Relaxed surfaces of Co2PaAl (Fm-3m)

Miller indices refer to the conventional cell with roughly a = 6.2 Å. A slab's termination, or an adsorbate's site, needn't be the most stable one. Unless it was free, the lattice is the bulk crystal's, which may come from another functional.

A (110) slab (5 Al, 10 Co and 5 Pa atoms, net moment 6.1 μB), relaxed in r2SCAN with the first 4 atoms held:
20
Lattice="4.4866 0 0 0 6.345 0 0 0 24.4732" pbc="T T F"
Pa 0 0 12.237
Co 2.243 1.586 12.237
Al 0 3.173 12.237
Co 2.243 4.759 12.237
Pa 0 0 7.663
Al 0 3.173 7.871
Co 2.243 1.777 8.149
Co 2.243 4.568 8.149
Co 0 1.379 9.835
Co 0 4.966 9.835
Al 2.243 0 9.943
Pa 2.243 3.173 10.03
Pa 2.243 3.173 14.443
Al 2.243 0 14.53
Co 0 1.379 14.638
Co 0 4.966 14.638
Co 2.243 1.777 16.324
Co 2.243 4.568 16.324
Al 0 3.173 16.602
Pa 0 0 16.81

A (100) slab (8 Al, 16 Co and 8 Pa atoms, net moment 9.1 μB), relaxed in r2SCAN with the first 12 atoms held:
32
Lattice="4.4866 0 0 0 8.9732 0 0 0 28.19" pbc="T T F"
Al 0 0 12.509
Pa 2.243 2.243 12.509
Al 0 4.487 12.509
Pa 2.243 6.73 12.509
Co 2.243 0 14.095
Co 0 2.243 14.095
Co 2.243 4.487 14.095
Co 0 6.73 14.095
Pa 0 0 15.681
Al 2.243 2.243 15.681
Pa 0 4.487 15.681
Al 2.243 6.73 15.681
Co 0 6.796 8.457
Co 2.243 0.208 8.616
Pa 0 4.771 9.074
Pa 0 0.409 9.447
Al 2.243 2.473 9.494
Al 2.243 6.912 9.501
Co 0 3.031 10.502
Co 2.243 4.593 10.881
Co 0 6.882 11.028
Co 2.243 8.903 11.224
Co 0 2.314 16.966
Co 2.243 4.335 17.162
Co 0 6.624 17.309
Co 2.243 8.185 17.688
Pa 2.243 1.834 18.743
Al 0 4.305 18.689
Al 0 8.743 18.696
Pa 2.243 6.445 19.116
Co 0 2.035 19.574
Co 2.243 4.421 19.733

A (331) slab (14 Al, 28 Co and 14 Pa atoms, net moment 13.6 μB), relaxed in r2SCAN with the first 22 atoms held:
56
Lattice="8.9732 0 0 2.2433 9.7783 0 0 0 25.6895" pbc="T T F"
Co 2.243 8.749 11.025
Co 6.73 8.749 11.025
Pa 4.487 7.205 11.389
Pa 8.973 7.205 11.389
Co 2.243 5.661 11.753
Co 6.73 5.661 11.753
Al 4.487 4.117 12.117
Al 8.973 4.117 12.117
Co 2.243 2.573 12.481
Co 6.73 2.573 12.481
Pa 4.487 1.029 12.845
Pa 8.973 1.029 12.845
Co 4.487 9.264 13.209
Co 8.973 9.264 13.209
Al 2.243 7.72 13.573
Al 6.73 7.72 13.573
Co 4.487 6.176 13.936
Co 8.973 6.176 13.936
Pa 2.243 4.632 14.3
Pa 6.73 4.632 14.3
Co 4.487 3.088 14.664
Co 8.973 3.088 14.664
Al 4.461 2.871 8.079
Co 6.052 1.036 8.379
Pa 6.555 9.658 8.407
Pa 0.09 0.201 8.461
Co 2.262 1.867 8.834
Co 9.637 8.74 8.899
Al 2.263 6.905 9.311
Co 4.667 8.142 9.316
Al 6.727 6.606 9.389
Pa 6.984 3.51 9.729
Co 5.134 4.658 9.724
Pa 2.157 3.761 9.816
Co 9.071 5.577 9.94
Co 4.495 1.972 10.478
Co 9.071 1.885 10.56
Al 6.735 0.522 10.726
Al 2.281 0.462 10.777
Al 2.206 1.596 14.912
Al 6.725 1.537 14.963
Co 4.389 0.174 15.13
Co 8.964 0.087 15.211
Co 6.632 6.26 15.75
Pa 4.573 8.076 15.874
Co 10.569 7.179 15.966
Pa 8.719 8.327 15.961
Al 8.976 5.231 16.301
Co 2.062 3.694 16.374
Al 4.466 4.932 16.378
Co 6.067 3.097 16.79
Co 2.225 0.192 16.856
Pa 4.397 1.858 17.229
Co 7.408 1.022 17.31
Pa 9.148 2.179 17.282
Al 2.269 8.966 17.61

A (210) slab (8 Al, 16 Co and 8 Pa atoms, net moment 4.5 μB), relaxed in r2SCAN with the first 10 atoms held:
32
Lattice="6.345 0 0 -3.1725 7.0939 0 0 0 26.8503" pbc="T T F"
Co 1.586 0.709 12.006
Co 4.759 0.709 12.006
Pa 0 5.675 12.716
Al 3.173 5.675 12.716
Co -1.586 3.547 13.425
Co 1.586 3.547 13.425
Pa 0 1.419 14.135
Al 3.173 1.419 14.135
Co -1.586 6.385 14.844
Co 1.586 6.385 14.844
Al 3.961 4.118 8.326
Pa 0.859 3.153 8.417
Co 2.499 1.914 8.535
Co 2.114 5.619 8.887
Co -0.311 4.616 9.522
Co 4.756 2.164 9.648
Pa -2.879 6.899 9.859
Al 0.288 7.078 9.895
Co 1.609 4.768 11.105
Pa 3.245 2.954 11.158
Al 0.03 2.781 11.427
Al -0.03 4.313 15.423
Co 4.736 2.326 15.745
Pa 3.1 4.14 15.692
Al 6.057 0.016 16.955
Pa 2.879 0.195 16.992
Co 1.589 4.93 17.202
Co 0.311 2.478 17.328
Co 4.231 1.474 17.963
Co 3.846 5.18 18.315
Pa -0.859 3.941 18.433
Al 2.384 2.976 18.525
